Relaxed structures: R-3m PdCoO2(01-12) on I4/mmm WSi2(101)

3 cells of PdCoO2(01-12) on 4 of WSi2(101), with [01-1-1] along [010]; the film is strained by +4.5% and −0.3% in the plane and −1.5% along its normal. The learned potential PET-MAD placed the film on the substrate, for up to three pairs of terminations. DFT then relaxed up to 6 Å on each side of the interface, with the rest of the substrate held and the rest of the film rigid, and the same atoms of each slab alone.

The interface (15 Co, 30 O, 15 Pd, 32 Si and 16 W atoms), relaxed in r2SCAN+rVV10:
108
Lattice="-6.4072 0 0 0 -8.4275 0 0 0 35.84" pbc="T T F"
Si -4.802 -5.374 6.823
Si -1.598 -5.374 6.823
Si -6.404 -1.161 6.823
Si -3.2 -1.161 6.823
W -4.803 -7.815 7.768
W -1.599 -7.815 7.768
W -6.405 -3.601 7.768
W -3.201 -3.601 7.768
Si -6.405 -6.028 8.664
Si -3.201 -6.028 8.664
Si -4.803 -1.814 8.664
Si -1.599 -1.814 8.664
Si -4.804 -4.218 9.656
Si -1.6 -4.218 9.656
Si -6.405 -0.004 9.656
Si -3.202 -0.004 9.656
W -4.805 -6.635 10.686
W -1.602 -6.635 10.686
W -3.203 -2.421 10.686
W 0 -2.421 10.686
Si -6.406 -4.837 11.646
Si -3.203 -4.837 11.646
Si -4.805 -0.623 11.646
Si -1.601 -0.623 11.646
Si -3.199 -7.227 12.632
Si -0.001 -7.229 12.639
Si -4.807 -3.022 12.649
Si -1.605 -3.025 12.643
W -4.804 -5.422 13.619
W -1.607 -5.42 13.642
W -3.206 -1.222 13.616
W -0.013 -1.228 13.6
Si -4.772 -7.83 14.589
Si -1.618 -7.832 14.613
Si -3.22 -3.651 14.672
Si -0.009 -3.635 14.655
Si -6.399 -6.044 15.618
Si -4.792 -1.833 15.615
Si -1.639 -1.825 15.591
Si -3.226 -6.014 15.675
W -6.344 -0.038 16.392
W -3.202 -0.044 16.513
W -4.872 -4.241 16.59
W -1.548 -4.298 16.671
Si -1.54 -6.848 17.426
Si -0.17 -2.267 17.411
Si -4.837 -6.757 17.481
Si -3.229 -2.545 17.456
O -0.855 -4.388 18.774
O -0.842 -1.664 18.912
O -0.952 -7.075 19.009
Co -6.017 -5.739 19.337
Co -6.138 -0.158 19.302
Pd -2.812 -4.37 19.365
Co -5.995 -3.039 19.398
Pd -2.886 -1.503 19.439
Pd -2.987 -7.156 19.46
O -4.972 -7.199 19.89
O -4.832 -4.397 19.891
O -4.917 -1.536 19.852
O -0.164 -5.751 21.231
O -0.141 -2.971 21.246
O -0.171 -0.163 21.252
Co -5.392 -7.179 21.718
Pd -2.153 -5.759 21.711
Co -5.348 -4.371 21.714
Pd -2.142 -2.961 21.708
Co -5.367 -1.55 21.701
Pd -2.146 -0.149 21.749
O -4.163 -5.777 22.178
O -4.148 -2.958 22.175
O -4.169 -0.146 22.176
O -5.8 -4.362 23.548
O -5.797 -1.555 23.542
O -5.801 -7.171 23.554
Pd -1.392 -7.174 24.013
Co -4.593 -5.767 24.015
Pd -1.392 -4.365 24.013
Co -4.593 -2.958 24.015
Pd -1.392 -1.556 24.013
Co -4.593 -0.148 24.015
O -3.395 -7.173 24.497
O -3.395 -4.364 24.497
O -3.395 -1.554 24.497
O -5.022 -5.767 25.853
O -5.022 -2.958 25.853
O -5.022 -0.148 25.853
Co -3.824 -7.171 26.338
Pd -0.612 -5.763 26.294
Co -3.824 -4.362 26.338
Pd -0.612 -2.954 26.294
Co -3.824 -1.553 26.338
Pd -0.612 -0.145 26.294
O -2.617 -5.767 26.775
O -2.617 -2.958 26.775
O -2.617 -0.148 26.775
O -4.201 -7.171 28.226
O -4.201 -4.362 28.226
O -4.201 -1.553 28.226
Pd -6.275 -7.165 28.56
Co -2.908 -5.766 28.578
Pd -6.275 -4.356 28.56
Co -2.908 -2.957 28.578
Pd -6.275 -1.546 28.56
Co -2.908 -0.147 28.578
O -1.808 -7.171 29.048
O -1.808 -4.362 29.048
O -1.808 -1.553 29.048

The strained slab of R-3m PdCoO2(01-12) alone (15 Co, 30 O and 15 Pd atoms), relaxed in r2SCAN+rVV10:
60
Lattice="-6.4072 0 0 0 -8.4275 0 0 0 24" pbc="T T F"
O -0.98 -7.165 6.968
O -0.98 -4.356 6.968
O -0.98 -1.547 6.968
Pd -2.923 -7.165 7.449
Co -6.285 -5.76 7.442
Pd -2.923 -4.356 7.449
Co -6.285 -2.951 7.442
Pd -2.923 -1.547 7.449
Co -6.285 -0.142 7.442
O -4.994 -7.165 7.815
O -4.994 -4.356 7.815
O -4.994 -1.546 7.815
O -0.176 -5.76 9.249
O -0.176 -2.951 9.249
O -0.176 -0.141 9.249
Co -5.373 -7.164 9.681
Pd -2.175 -5.76 9.714
Co -5.373 -4.355 9.681
Pd -2.175 -2.951 9.714
Co -5.373 -1.546 9.681
Pd -2.175 -0.142 9.714
O -4.17 -5.76 10.158
O -4.17 -2.95 10.158
O -4.17 -0.141 10.158
O -5.795 -7.164 11.531
O -5.795 -4.355 11.531
O -5.795 -1.545 11.531
Pd -1.39 -7.166 11.999
Co -4.591 -5.758 12.001
Pd -1.39 -4.357 11.999
Co -4.591 -2.949 12.001
Pd -1.39 -1.547 11.999
Co -4.591 -0.14 12.001
O -3.394 -7.165 12.483
O -3.394 -4.356 12.483
O -3.394 -1.546 12.483
O -5.02 -5.758 13.839
O -5.02 -2.949 13.839
O -5.02 -0.14 13.839
Co -3.822 -7.163 14.323
Pd -0.61 -5.755 14.28
Co -3.822 -4.354 14.323
Pd -0.61 -2.946 14.28
Co -3.822 -1.545 14.323
Pd -0.61 -0.137 14.28
O -2.615 -5.759 14.76
O -2.615 -2.949 14.76
O -2.615 -0.14 14.76
O -4.199 -7.163 16.212
O -4.199 -4.354 16.212
O -4.199 -1.544 16.212
Pd -6.273 -7.157 16.545
Pd -6.273 -4.347 16.545
Pd -6.273 -1.538 16.545
Co -2.906 -5.758 16.564
Co -2.906 -2.948 16.564
Co -2.906 -0.139 16.564
O -1.806 -7.163 17.034
O -1.806 -4.354 17.034
O -1.806 -1.545 17.034
